Relaxed structures: Pm-3m KMgF3(100) on Fm-3m BaTe(100)

8 cells of KMgF3(100) on 5 of BaTe(100), with [01-1] along [01-3]; the film is strained by −0.6% and −0.6% in the plane and +0.6% along its normal. The learned potential PET-MAD placed the film on the substrate, for up to three pairs of terminations. DFT then relaxed up to 6 Å on each side of the interface, with the rest of the substrate held and the rest of the film rigid, and the same atoms of each slab alone.

The interface (30 Ba, 120 F, 40 K, 40 Mg and 30 Te atoms), relaxed in r2SCAN+rVV10:
260
Lattice="4.9642 9.9285 0 -9.9285 4.9642 0 0 0 51.84" pbc="T T F"
Te -9.924 4.969 6.702
Te -4.959 4.969 6.702
Te 0.005 4.969 6.702
Te -4.959 9.933 6.702
Te 0.005 9.933 6.702
Ba -2.476 2.485 6.781
Ba -7.44 7.449 6.781
Ba -2.476 7.449 6.781
Ba 2.488 7.449 6.781
Ba -2.476 12.414 6.781
Te -2.478 2.489 10.203
Ba -9.922 4.97 10.182
Ba -4.958 4.97 10.182
Ba 0.006 4.97 10.182
Te -7.443 7.453 10.203
Te -2.478 7.453 10.203
Te 2.486 7.453 10.203
Ba -4.958 9.934 10.182
Ba 0.007 9.934 10.182
Te -2.478 12.417 10.203
Te 0 0 13.704
Ba -2.482 2.482 13.704
Te -4.964 4.964 13.704
Te 0 4.964 13.704
Ba -7.446 7.446 13.704
Ba -2.482 7.446 13.704
Ba 2.482 7.446 13.704
Te -4.964 9.928 13.704
Te 0 9.928 13.704
Ba -2.482 12.411 13.704
Ba 0 0 17.215
Te -2.482 2.482 17.215
Ba -4.964 4.964 17.215
Ba 0 4.964 17.215
Te -7.446 7.446 17.215
Te -2.482 7.446 17.215
Te 2.482 7.446 17.215
Ba -4.964 9.928 17.215
Ba 0 9.928 17.215
Te -2.482 12.411 17.215
Ba -2.464 2.448 20.718
Te -4.962 4.962 20.7
Te 0.002 4.963 20.702
Ba -7.477 7.428 20.718
Ba -2.481 7.444 20.704
Ba 2.515 7.46 20.72
Te -4.964 9.927 20.7
Te 0.001 9.927 20.702
Ba -2.496 12.44 20.719
Te -4.963 14.89 20.818
Ba -0.061 4.87 24.137
Ba -5.051 5.021 24.132
Ba 0.094 9.863 24.136
Ba -4.903 10.016 24.131
Te -2.537 2.438 24.203
Te -2.483 7.444 24.172
Te 2.524 7.385 24.208
Te -7.484 7.503 24.201
Te -2.419 12.447 24.206
Ba -9.921 4.963 24.706
F -5.487 4.388 26.881
F 0.597 4.426 26.884
F -5.525 10.471 26.882
F 0.558 10.511 26.884
F -0.525 1.823 27.012
F -8.087 5.509 27.019
F 3.158 9.386 27.016
F -4.405 13.074 27.019
Mg -2.504 1.334 27.093
Mg 3.652 7.409 27.097
Mg -8.579 7.486 27.091
Mg -2.427 13.564 27.095
F -1.809 5.569 27.289
F -4.343 6.797 27.302
F -0.582 8.103 27.29
F -3.115 9.329 27.301
Mg -3.648 4.981 27.383
Mg 0.007 6.264 27.384
Mg -4.931 8.636 27.386
Mg -1.278 9.919 27.388
F -3.114 3.134 27.48
F 1.854 6.796 27.485
F -6.778 8.101 27.475
F -1.812 11.766 27.482
F 1.192 2.498 29.144
F -7.415 3.794 29.147
K -9.909 4.967 29.076
F 2.487 11.104 29.145
F -6.117 12.4 29.147
K -4.944 2.486 29.244
K -1.204 3.678 29.197
K -6.236 6.19 29.196
K 1.311 8.708 29.197
K -7.428 9.928 29.246
K -3.721 11.222 29.201
F -3.772 5.006 29.294
F -0.024 6.139 29.294
K -2.462 7.449 29.267
F -4.908 8.762 29.296
F -1.15 9.89 29.297
Mg -2.457 1.234 31.188
F -0.607 1.859 31.187
F -3.08 3.098 31.195
Mg -7.433 3.736 31.188
F -5.575 4.343 31.233
F 0.644 4.337 31.232
Mg -3.712 4.968 31.248
F -8.055 5.592 31.188
F -1.85 5.58 31.246
Mg 0.018 6.2 31.248
F -4.33 6.837 31.244
F 1.887 6.832 31.194
Mg -8.678 7.443 31.188
F -6.814 8.065 31.195
F -0.595 8.062 31.246
Mg -4.944 8.698 31.249
F -3.076 9.318 31.245
F 3.129 9.306 31.188
Mg -1.213 9.93 31.249
F -5.57 10.561 31.235
F 0.65 10.556 31.234
F -1.846 11.8 31.195
Mg -6.177 12.419 31.189
F -4.319 13.039 31.189
F -2.463 1.244 33.211
K -4.945 2.485 33.211
F -7.427 3.726 33.211
K -1.222 3.726 33.211
K -9.909 4.967 33.211
F -3.704 4.967 33.211
K -6.186 6.208 33.211
F 0.02 6.208 33.211
F -8.668 7.449 33.211
K -2.463 7.449 33.211
F -4.945 8.69 33.211
K 1.261 8.69 33.211
K -7.427 9.931 33.211
F -1.222 9.931 33.211
K -3.704 11.172 33.211
F -6.186 12.413 33.211
Mg -2.463 1.244 35.197
F -0.601 1.864 35.197
F -3.083 3.105 35.197
Mg -7.427 3.726 35.197
F -5.565 4.346 35.197
F 0.64 4.346 35.197
Mg -3.704 4.967 35.197
F -8.047 5.587 35.197
F -1.842 5.587 35.197
Mg 0.02 6.208 35.197
F -4.324 6.828 35.197
F 1.881 6.828 35.197
Mg -8.668 7.449 35.197
F -6.806 8.069 35.197
F -0.601 8.069 35.197
Mg -4.945 8.69 35.197
F -3.083 9.311 35.197
F 3.122 9.311 35.197
Mg -1.222 9.931 35.197
F -5.565 10.552 35.197
F 0.64 10.552 35.197
F -1.842 11.793 35.197
Mg -6.186 12.413 35.197
F -4.324 13.034 35.197
F -2.463 1.244 37.183
K -4.945 2.485 37.183
F -7.427 3.726 37.183
K -1.222 3.726 37.183
K -9.909 4.967 37.183
F -3.704 4.967 37.183
K -6.186 6.208 37.183
F 0.02 6.208 37.183
F -8.668 7.449 37.183
K -2.463 7.449 37.183
F -4.945 8.69 37.183
K 1.261 8.69 37.183
K -7.427 9.931 37.183
F -1.222 9.931 37.183
K -3.704 11.172 37.183
F -6.186 12.413 37.183
Mg -2.463 1.244 39.169
F -0.601 1.864 39.169
F -3.083 3.105 39.169
Mg -7.427 3.726 39.169
F -5.565 4.346 39.169
F 0.64 4.346 39.169
Mg -3.704 4.967 39.169
F -8.047 5.587 39.169
F -1.842 5.587 39.169
Mg 0.02 6.208 39.169
F -4.324 6.828 39.169
F 1.881 6.828 39.169
Mg -8.668 7.449 39.169
F -6.806 8.069 39.169
F -0.601 8.069 39.169
Mg -4.945 8.69 39.169
F -3.083 9.311 39.169
F 3.122 9.311 39.169
Mg -1.222 9.931 39.169
F -5.565 10.552 39.169
F 0.64 10.552 39.169
F -1.842 11.793 39.169
Mg -6.186 12.413 39.169
F -4.324 13.034 39.169
F -2.464 1.244 41.162
K -4.946 2.481 41.151
F -7.428 3.726 41.162
K -1.223 3.722 41.151
K -9.911 4.963 41.151
F -3.705 4.967 41.162
K -6.187 6.205 41.151
F 0.018 6.208 41.162
F -8.669 7.449 41.162
K -2.464 7.446 41.151
F -4.946 8.69 41.162
K 1.259 8.687 41.151
K -7.428 9.928 41.151
F -1.223 9.931 41.162
K -3.705 11.169 41.151
F -6.187 12.414 41.162
F -0.603 1.863 43.146
F -3.083 3.106 43.147
F -5.567 4.346 43.146
F 0.64 4.346 43.147
F -8.048 5.588 43.147
F -1.844 5.586 43.146
F -4.324 6.829 43.147
F 1.879 6.828 43.146
F -6.808 8.069 43.146
F -0.601 8.07 43.147
F -3.085 9.31 43.146
F 3.122 9.311 43.147
F -5.566 10.552 43.147
F 0.638 10.551 43.146
F -1.842 11.793 43.147
F -4.326 13.033 43.146
Mg -2.465 1.244 43.161
Mg -7.429 3.726 43.161
Mg -3.706 4.967 43.161
Mg 0.017 6.208 43.161
Mg -8.671 7.449 43.161
Mg -4.947 8.69 43.161
Mg -1.224 9.931 43.161
Mg -6.188 12.413 43.161
F -2.465 1.245 45.148
K -4.944 2.484 45.079
F -7.43 3.727 45.148
K -1.221 3.725 45.079
K -9.909 4.966 45.079
F -3.706 4.968 45.148
K -6.185 6.207 45.079
F 0.017 6.209 45.148
F -8.671 7.45 45.148
K -2.462 7.449 45.079
F -4.947 8.691 45.148
K 1.261 8.69 45.079
K -7.426 9.931 45.079
F -1.224 9.932 45.148
K -3.703 11.172 45.079
F -6.189 12.414 45.148

The strained slab of Pm-3m KMgF3(100) alone (120 F, 40 K and 40 Mg atoms), relaxed in r2SCAN+rVV10:
200
Lattice="4.9642 9.9285 0 -9.9285 4.9642 0 0 0 32" pbc="T T F"
F -0.602 1.865 7.017
F -3.086 3.105 7.016
F -5.565 4.346 7.018
F 0.637 4.346 7.013
F -8.05 5.588 7.017
F -1.843 5.59 7.015
F -4.328 6.83 7.014
F 1.881 6.829 7.022
F -6.808 8.071 7.016
F -0.604 8.069 7.014
F -3.085 9.313 7.017
F 3.119 9.31 7.013
F -5.568 10.552 7.014
F 0.64 10.553 7.018
F -1.844 11.792 7.012
F -4.325 13.034 7.019
Mg -2.463 1.244 7.131
Mg -7.427 3.726 7.132
Mg -3.705 4.968 7.131
Mg 0.019 6.208 7.131
Mg -8.669 7.45 7.129
Mg -4.946 8.692 7.13
Mg -1.222 9.932 7.131
Mg -6.186 12.414 7.132
K -4.942 2.486 9.019
K -1.222 3.727 9.018
K -9.906 4.97 9.019
K -6.182 6.211 9.02
K -2.463 7.447 9.017
K 1.264 8.686 9.017
K -7.429 9.934 9.018
K -3.702 11.171 9.017
F -2.463 1.243 9.076
F -7.427 3.724 9.076
F -3.704 4.968 9.076
F 0.018 6.207 9.075
F -8.668 7.45 9.074
F -4.946 8.689 9.074
F -1.224 9.932 9.075
F -6.186 12.414 9.076
Mg -2.462 1.244 11.064
F -0.601 1.865 11.055
F -3.084 3.105 11.055
Mg -7.426 3.726 11.064
F -5.565 4.348 11.055
F 0.641 4.347 11.056
Mg -3.703 4.968 11.065
F -8.049 5.587 11.054
F -1.842 5.586 11.056
Mg 0.02 6.208 11.064
F -4.324 6.829 11.056
F 1.881 6.83 11.055
Mg -8.668 7.45 11.064
F -6.806 8.068 11.056
F -0.603 8.069 11.055
Mg -4.945 8.691 11.064
F -3.084 9.312 11.055
F 3.123 9.311 11.056
Mg -1.221 9.931 11.064
F -5.568 10.551 11.055
F 0.641 10.55 11.054
F -1.841 11.792 11.057
Mg -6.185 12.414 11.065
F -4.323 13.032 11.056
F -2.461 1.244 13.05
K -4.943 2.485 13.05
F -7.425 3.726 13.05
K -1.22 3.726 13.05
K -9.907 4.967 13.05
F -3.702 4.967 13.05
K -6.184 6.208 13.05
F 0.021 6.208 13.05
F -8.666 7.449 13.05
K -2.461 7.449 13.05
F -4.943 8.69 13.05
K 1.262 8.69 13.05
K -7.425 9.931 13.05
F -1.22 9.931 13.05
K -3.702 11.172 13.05
F -6.184 12.413 13.05
Mg -2.461 1.244 15.037
F -0.599 1.864 15.037
F -3.082 3.105 15.037
Mg -7.425 3.726 15.037
F -5.564 4.346 15.037
F 0.642 4.346 15.037
Mg -3.702 4.967 15.037
F -8.046 5.587 15.037
F -1.841 5.587 15.037
Mg 0.021 6.208 15.037
F -4.323 6.828 15.037
F 1.883 6.828 15.037
Mg -8.666 7.449 15.037
F -6.805 8.069 15.037
F -0.599 8.069 15.037
Mg -4.943 8.69 15.037
F -3.082 9.31 15.037
F 3.124 9.31 15.037
Mg -1.22 9.931 15.037
F -5.564 10.551 15.037
F 0.642 10.551 15.037
F -1.841 11.792 15.037
Mg -6.184 12.413 15.037
F -4.323 13.033 15.037
F -2.461 1.244 17.023
K -4.943 2.485 17.023
F -7.425 3.726 17.023
K -1.22 3.726 17.023
K -9.907 4.967 17.023
F -3.702 4.967 17.023
K -6.184 6.208 17.023
F 0.021 6.208 17.023
F -8.666 7.449 17.023
K -2.461 7.449 17.023
F -4.943 8.69 17.023
K 1.262 8.69 17.023
K -7.425 9.931 17.023
F -1.22 9.931 17.023
K -3.702 11.172 17.023
F -6.184 12.413 17.023
Mg -2.461 1.244 19.009
F -0.599 1.864 19.009
F -3.082 3.105 19.009
Mg -7.425 3.726 19.009
F -5.564 4.346 19.009
F 0.642 4.346 19.009
Mg -3.702 4.967 19.009
F -8.046 5.587 19.009
F -1.841 5.587 19.009
Mg 0.021 6.208 19.009
F -4.323 6.828 19.009
F 1.883 6.828 19.009
Mg -8.666 7.449 19.009
F -6.805 8.069 19.009
F -0.599 8.069 19.009
Mg -4.943 8.69 19.009
F -3.082 9.31 19.009
F 3.124 9.31 19.009
Mg -1.22 9.931 19.009
F -5.564 10.551 19.009
F 0.642 10.551 19.009
F -1.841 11.792 19.009
Mg -6.184 12.413 19.009
F -4.323 13.033 19.009
F -2.462 1.244 21.001
K -4.945 2.481 20.991
F -7.427 3.726 21.001
K -1.222 3.722 20.991
K -9.909 4.963 20.991
F -3.703 4.967 21.001
K -6.186 6.204 20.991
F 0.02 6.208 21.001
F -8.668 7.449 21.001
K -2.463 7.446 20.991
F -4.944 8.69 21.001
K 1.261 8.687 20.991
K -7.427 9.928 20.991
F -1.221 9.931 21.001
K -3.704 11.169 20.991
F -6.186 12.413 21.001
Mg -2.464 1.243 23.001
F -0.601 1.863 22.985
F -3.082 3.105 22.987
Mg -7.428 3.725 23.001
F -5.565 4.345 22.985
F 0.641 4.346 22.987
Mg -3.705 4.966 23.001
F -8.046 5.587 22.987
F -1.842 5.586 22.985
Mg 0.018 6.208 23.001
F -4.323 6.829 22.987
F 1.881 6.827 22.985
Mg -8.669 7.449 23.001
F -6.806 8.069 22.985
F -0.6 8.069 22.987
Mg -4.946 8.69 23.001
F -3.083 9.309 22.985
F 3.123 9.311 22.987
Mg -1.223 9.931 23.001
F -5.564 10.552 22.987
F 0.64 10.551 22.985
F -1.841 11.793 22.987
Mg -6.187 12.413 23.001
F -4.324 13.033 22.985
K -4.943 2.484 24.919
K -1.22 3.725 24.919
K -9.907 4.966 24.919
K -6.184 6.207 24.919
K -2.461 7.448 24.919
K 1.263 8.689 24.919
K -7.425 9.93 24.919
K -3.702 11.171 24.919
F -2.464 1.244 24.988
F -7.428 3.727 24.988
F -3.705 4.968 24.988
F 0.018 6.209 24.988
F -8.669 7.45 24.988
F -4.946 8.691 24.988
F -1.223 9.932 24.988
F -6.187 12.414 24.988

The interface (30 Ba, 120 F, 40 K, 40 Mg and 30 Te atoms), relaxed in r2SCAN+rVV10:
260
Lattice="4.9642 9.9285 0 -9.9285 4.9642 0 0 0 51.84" pbc="T T F"
Te -9.924 4.969 6.623
Te -4.959 4.969 6.623
Te 0.005 4.969 6.623
Te -4.959 9.933 6.623
Te 0.005 9.933 6.623
Ba -2.476 2.485 6.702
Ba -7.44 7.449 6.702
Ba -2.476 7.449 6.702
Ba 2.488 7.449 6.702
Ba -2.476 12.414 6.702
Te -2.478 2.489 10.124
Ba -9.922 4.97 10.103
Ba -4.958 4.97 10.103
Ba 0.006 4.97 10.103
Te -7.443 7.453 10.124
Te -2.478 7.453 10.124
Te 2.486 7.453 10.124
Ba -4.958 9.934 10.103
Ba 0.007 9.934 10.103
Te -2.478 12.417 10.124
Te 0 0 13.625
Ba -2.482 2.482 13.625
Te -4.964 4.964 13.625
Te 0 4.964 13.625
Ba -7.446 7.446 13.625
Ba -2.482 7.446 13.625
Ba 2.482 7.446 13.625
Te -4.964 9.928 13.625
Te 0 9.928 13.625
Ba -2.482 12.411 13.625
Ba 0 0 17.135
Te -2.482 2.482 17.135
Ba -4.964 4.964 17.135
Ba 0 4.964 17.135
Te -7.446 7.446 17.135
Te -2.482 7.446 17.135
Te 2.482 7.446 17.135
Ba -4.964 9.928 17.135
Ba 0 9.928 17.135
Te -2.482 12.411 17.135
Ba -2.474 2.495 20.639
Ba -7.461 7.446 20.587
Ba -2.509 7.433 20.643
Ba 2.485 7.433 20.643
Te -0.011 9.93 20.579
Ba -2.504 12.434 20.639
Te -4.973 4.965 20.666
Te -0.013 4.971 20.666
Te -4.971 9.932 20.657
Te 4.95 9.928 20.671
Ba -0.004 9.927 23.912
Te -7.463 7.457 23.982
Te -2.502 2.467 24.113
Te 2.448 7.441 24.128
Te -2.511 7.472 24.13
Ba -5.069 9.958 24.145
Te -2.474 12.416 24.114
Ba -0.049 4.868 24.184
Ba -9.847 4.956 24.213
Ba -4.977 5.06 24.181
F -0.122 3.986 27.126
F -9.062 4.988 27.101
F -5.091 6.019 27.14
F -6.139 9.949 27.167
K -2.609 5.007 27.337
K -7.582 7.494 27.306
K -5.136 12.427 27.336
K -1.574 1.338 27.364
F -4.009 2.49 27.38
K -6.434 3.586 27.367
K 1.161 6.417 27.375
F -1.266 7.511 27.406
K -3.712 8.633 27.378
F 2.266 8.854 27.389
F -2.64 11.07 27.394
K -0.182 9.967 27.544
F 0.456 1.926 29.151
F -2.008 3.171 29.232
Mg -0.133 3.793 29.191
F 1.742 4.386 29.181
Mg -8.883 5.013 29.183
F -7.016 5.604 29.154
Mg -5.132 6.195 29.195
F 2.979 6.857 29.247
F -5.726 8.06 29.183
Mg -6.322 9.943 29.204
F -3.299 13.071 29.238
Mg -3.9 2.532 29.317
F -4.521 4.371 29.329
F -0.75 5.619 29.328
F -3.26 6.82 29.254
Mg -1.375 7.464 29.334
Mg 2.336 8.745 29.323
F 4.182 9.367 29.308
F -4.5 10.561 29.348
Mg -2.661 11.183 29.327
F 0.487 8.106 29.414
F -2.019 9.317 29.407
F 1.699 10.611 29.4
F -0.806 11.822 29.393
F -0.123 3.737 31.235
F -8.833 5.033 31.23
F -5.158 6.246 31.238
K -7.602 7.477 31.244
F -6.378 9.927 31.242
K -1.378 1.296 31.276
F -3.859 2.547 31.293
K -6.384 3.776 31.277
K -2.638 4.994 31.276
K 1.107 6.218 31.28
F -1.417 7.445 31.3
K -3.9 8.698 31.282
F 2.363 8.706 31.295
K -0.157 9.965 31.321
F -2.668 11.228 31.297
K -5.122 12.446 31.275
F 0.464 1.894 33.263
Mg -3.88 2.515 33.263
F -2.018 3.136 33.263
Mg -0.157 3.756 33.263
F -4.5 4.377 33.263
F 1.705 4.377 33.263
Mg -8.844 4.997 33.263
F -6.983 5.618 33.263
F -0.777 5.618 33.263
Mg -5.121 6.238 33.263
F -3.259 6.859 33.263
F 2.946 6.859 33.263
Mg -1.398 7.479 33.263
F -5.742 8.1 33.263
F 0.464 8.1 33.263
Mg 2.325 8.72 33.263
F -2.018 9.341 33.263
F 4.187 9.341 33.263
Mg -6.362 9.961 33.263
F -4.5 10.582 33.263
F 1.705 10.582 33.263
Mg -2.639 11.202 33.263
F -0.777 11.823 33.263
F -3.259 13.064 33.263
K -1.398 1.274 35.249
F -3.88 2.515 35.249
K -6.362 3.756 35.249
F -0.157 3.756 35.249
F -8.844 4.997 35.249
K -2.639 4.997 35.249
F -5.121 6.238 35.249
K 1.084 6.238 35.249
K -7.603 7.479 35.249
F -1.398 7.479 35.249
K -3.88 8.72 35.249
F 2.325 8.72 35.249
F -6.362 9.961 35.249
K -0.157 9.961 35.249
F -2.639 11.202 35.249
K -5.121 12.444 35.249
F 0.464 1.894 37.235
Mg -3.88 2.515 37.235
F -2.018 3.136 37.235
Mg -0.157 3.756 37.235
F -4.5 4.377 37.235
F 1.705 4.377 37.235
Mg -8.844 4.997 37.235
F -6.983 5.618 37.235
F -0.777 5.618 37.235
Mg -5.121 6.238 37.235
F -3.259 6.859 37.235
F 2.946 6.859 37.235
Mg -1.398 7.479 37.235
F -5.742 8.1 37.235
F 0.464 8.1 37.235
Mg 2.325 8.72 37.235
F -2.018 9.341 37.235
F 4.187 9.341 37.235
Mg -6.362 9.961 37.235
F -4.5 10.582 37.235
F 1.705 10.582 37.235
Mg -2.639 11.202 37.235
F -0.777 11.823 37.235
F -3.259 13.064 37.235
K -1.398 1.274 39.221
F -3.88 2.515 39.221
K -6.362 3.756 39.221
F -0.157 3.756 39.221
F -8.844 4.997 39.221
K -2.639 4.997 39.221
F -5.121 6.238 39.221
K 1.084 6.238 39.221
K -7.603 7.479 39.221
F -1.398 7.479 39.221
K -3.88 8.72 39.221
F 2.325 8.72 39.221
F -6.362 9.961 39.221
K -0.157 9.961 39.221
F -2.639 11.202 39.221
K -5.121 12.444 39.221
F 0.461 1.895 41.217
Mg -3.88 2.517 41.207
F -2.019 3.136 41.217
Mg -0.157 3.758 41.207
F -4.504 4.377 41.217
F 1.704 4.377 41.217
Mg -8.845 4.999 41.207
F -6.983 5.618 41.217
F -0.781 5.618 41.217
Mg -5.121 6.24 41.207
F -3.26 6.859 41.217
F 2.943 6.859 41.217
Mg -1.398 7.481 41.207
F -5.745 8.1 41.217
F 0.463 8.101 41.217
Mg 2.325 8.722 41.207
F -2.022 9.341 41.217
F 4.186 9.342 41.217
Mg -6.362 9.963 41.207
F -4.501 10.583 41.217
F 1.702 10.582 41.217
Mg -2.639 11.205 41.207
F -0.778 11.824 41.217
F -3.263 13.065 41.217
F -3.882 2.515 43.196
F -0.159 3.756 43.196
F -8.847 4.998 43.196
F -5.123 6.239 43.196
F -1.4 7.48 43.196
F 2.323 8.721 43.196
F -6.365 9.962 43.196
F -2.641 11.203 43.196
K -1.399 1.274 43.252
K -6.363 3.756 43.252
K -2.64 4.997 43.252
K 1.083 6.238 43.252
K -7.604 7.48 43.252
K -3.881 8.721 43.252
K -0.158 9.962 43.252
K -5.122 12.444 43.252
Mg -3.883 2.516 45.139
Mg -0.159 3.757 45.139
Mg -8.847 4.998 45.139
Mg -5.124 6.239 45.139
Mg -1.401 7.48 45.139
Mg 2.323 8.721 45.139
Mg -6.365 9.962 45.139
Mg -2.642 11.203 45.139
F 0.459 1.894 45.257
F -2.021 3.136 45.251
F -4.505 4.376 45.257
F 1.702 4.377 45.251
F -6.986 5.618 45.251
F -0.782 5.617 45.257
F -3.262 6.859 45.251
F 2.941 6.858 45.257
F -5.746 8.1 45.257
F 0.461 8.101 45.251
F -2.023 9.341 45.257
F 4.184 9.342 45.251
F -4.503 10.583 45.251
F 1.7 10.582 45.257
F -0.78 11.824 45.251
F -3.264 13.064 45.257

The strained slab of Pm-3m KMgF3(100) alone (120 F, 40 K and 40 Mg atoms), relaxed in r2SCAN+rVV10:
200
Lattice="4.9642 9.9285 0 -9.9285 4.9642 0 0 0 32" pbc="T T F"
F -3.883 2.518 7.016
F -0.162 3.758 7.016
F -8.848 5 7.016
F -5.125 6.24 7.016
F -1.4 7.482 7.016
F 2.319 8.723 7.016
F -6.365 9.965 7.015
F -2.644 11.205 7.015
K -1.4 1.274 7.084
K -6.364 3.758 7.084
K -2.642 4.998 7.085
K 1.08 6.241 7.083
K -7.605 7.481 7.085
K -3.882 8.722 7.085
K -0.159 9.963 7.084
K -5.124 12.444 7.083
F 0.461 1.897 9.018
Mg -3.883 2.517 8.995
F -2.022 3.137 9.019
Mg -0.161 3.758 8.995
F -4.504 4.379 9.018
F 1.701 4.379 9.016
Mg -8.848 4.999 8.995
F -6.986 5.619 9.017
F -0.781 5.62 9.017
Mg -5.124 6.241 8.995
F -3.263 6.861 9.017
F 2.942 6.861 9.017
Mg -1.401 7.482 8.995
F -5.746 8.102 9.016
F 0.46 8.102 9.019
Mg 2.322 8.723 8.995
F -2.022 9.343 9.017
F 4.183 9.343 9.016
Mg -6.366 9.964 8.994
F -4.504 10.584 9.018
F 1.7 10.584 9.018
Mg -2.643 11.205 8.995
F -0.781 11.826 9.016
F -3.264 13.066 9.018
K -1.399 1.277 11.012
F -3.884 2.517 11
K -6.364 3.758 11.01
F -0.159 3.759 11
F -8.848 5 11
K -2.641 5.001 11.011
F -5.125 6.241 11
K 1.083 6.24 11.011
K -7.608 7.482 11.008
F -1.402 7.482 11
K -3.884 8.723 11.012
F 2.323 8.723 11
F -6.366 9.963 10.999
K -0.159 9.962 11.01
F -2.642 11.205 11
K -5.124 12.445 11.01
F 0.461 1.897 12.993
Mg -3.883 2.518 12.993
F -2.021 3.138 12.993
Mg -0.16 3.759 12.993
F -4.503 4.379 12.993
F 1.702 4.379 12.993
Mg -8.847 5 12.993
F -6.986 5.62 12.993
F -0.78 5.62 12.993
Mg -5.124 6.241 12.993
F -3.263 6.861 12.993
F 2.943 6.861 12.993
Mg -1.401 7.482 12.993
F -5.745 8.102 12.993
F 0.461 8.102 12.993
Mg 2.322 8.723 12.993
F -2.021 9.343 12.993
F 4.184 9.343 12.993
Mg -6.365 9.964 12.993
F -4.503 10.585 12.993
F 1.702 10.585 12.993
Mg -2.642 11.205 12.993
F -0.78 11.826 12.993
F -3.263 13.067 12.993
K -1.401 1.277 14.979
F -3.883 2.518 14.979
K -6.365 3.759 14.979
F -0.16 3.759 14.979
F -8.847 5 14.979
K -2.642 5 14.979
F -5.124 6.241 14.979
K 1.081 6.241 14.979
K -7.606 7.482 14.979
F -1.401 7.482 14.979
K -3.883 8.723 14.979
F 2.322 8.723 14.979
F -6.365 9.964 14.979
K -0.16 9.964 14.979
F -2.642 11.205 14.979
K -5.124 12.446 14.979
F 0.461 1.897 16.965
Mg -3.883 2.518 16.965
F -2.021 3.138 16.965
Mg -0.16 3.759 16.965
F -4.503 4.379 16.965
F 1.702 4.379 16.965
Mg -8.847 5 16.965
F -6.986 5.62 16.965
F -0.78 5.62 16.965
Mg -5.124 6.241 16.965
F -3.263 6.861 16.965
F 2.943 6.861 16.965
Mg -1.401 7.482 16.965
F -5.745 8.102 16.965
F 0.461 8.102 16.965
Mg 2.322 8.723 16.965
F -2.021 9.343 16.965
F 4.184 9.343 16.965
Mg -6.365 9.964 16.965
F -4.503 10.585 16.965
F 1.702 10.585 16.965
Mg -2.642 11.205 16.965
F -0.78 11.826 16.965
F -3.263 13.067 16.965
K -1.401 1.277 18.952
F -3.883 2.518 18.952
K -6.365 3.759 18.952
F -0.16 3.759 18.952
F -8.847 5 18.952
K -2.642 5 18.952
F -5.124 6.241 18.952
K 1.081 6.241 18.952
K -7.606 7.482 18.952
F -1.401 7.482 18.952
K -3.883 8.723 18.952
F 2.322 8.723 18.952
F -6.365 9.964 18.952
K -0.16 9.964 18.952
F -2.642 11.205 18.952
K -5.124 12.446 18.952
F 0.458 1.898 20.947
Mg -3.883 2.52 20.938
F -2.022 3.139 20.947
Mg -0.16 3.761 20.938
F -4.507 4.38 20.947
F 1.701 4.38 20.947
Mg -8.848 5.002 20.938
F -6.986 5.621 20.947
F -0.784 5.621 20.947
Mg -5.124 6.243 20.938
F -3.263 6.862 20.947
F 2.94 6.862 20.947
Mg -1.401 7.484 20.938
F -5.748 8.103 20.947
F 0.46 8.103 20.947
Mg 2.322 8.725 20.938
F -2.025 9.344 20.947
F 4.183 9.344 20.947
Mg -6.366 9.966 20.938
F -4.504 10.585 20.947
F 1.698 10.585 20.947
Mg -2.642 11.207 20.938
F -0.781 11.826 20.947
F -3.266 13.067 20.947
F -3.885 2.518 22.926
F -0.162 3.759 22.926
F -8.85 5 22.926
F -5.127 6.241 22.926
F -1.403 7.482 22.926
F 2.32 8.723 22.926
F -6.368 9.964 22.926
F -2.644 11.205 22.926
K -1.402 1.277 22.982
K -6.366 3.759 22.982
K -2.643 5 22.982
K 1.08 6.241 22.982
K -7.607 7.482 22.982
K -3.884 8.723 22.982
K -0.161 9.964 22.982
K -5.125 12.446 22.982
Mg -3.886 2.518 24.87
Mg -0.162 3.759 24.87
Mg -8.85 5 24.87
Mg -5.127 6.242 24.87
Mg -1.404 7.482 24.87
Mg 2.32 8.724 24.87
Mg -6.368 9.965 24.87
Mg -2.645 11.206 24.87
F 0.456 1.897 24.987
F -2.024 3.139 24.981
F -4.508 4.379 24.987
F 1.699 4.38 24.981
F -6.989 5.621 24.981
F -0.785 5.62 24.987
F -3.265 6.862 24.981
F 2.938 6.861 24.987
F -5.75 8.102 24.987
F 0.458 8.103 24.981
F -2.026 9.343 24.987
F 4.181 9.344 24.981
F -4.506 10.585 24.981
F 1.697 10.584 24.987
F -0.783 11.826 24.981
F -3.267 13.066 24.987
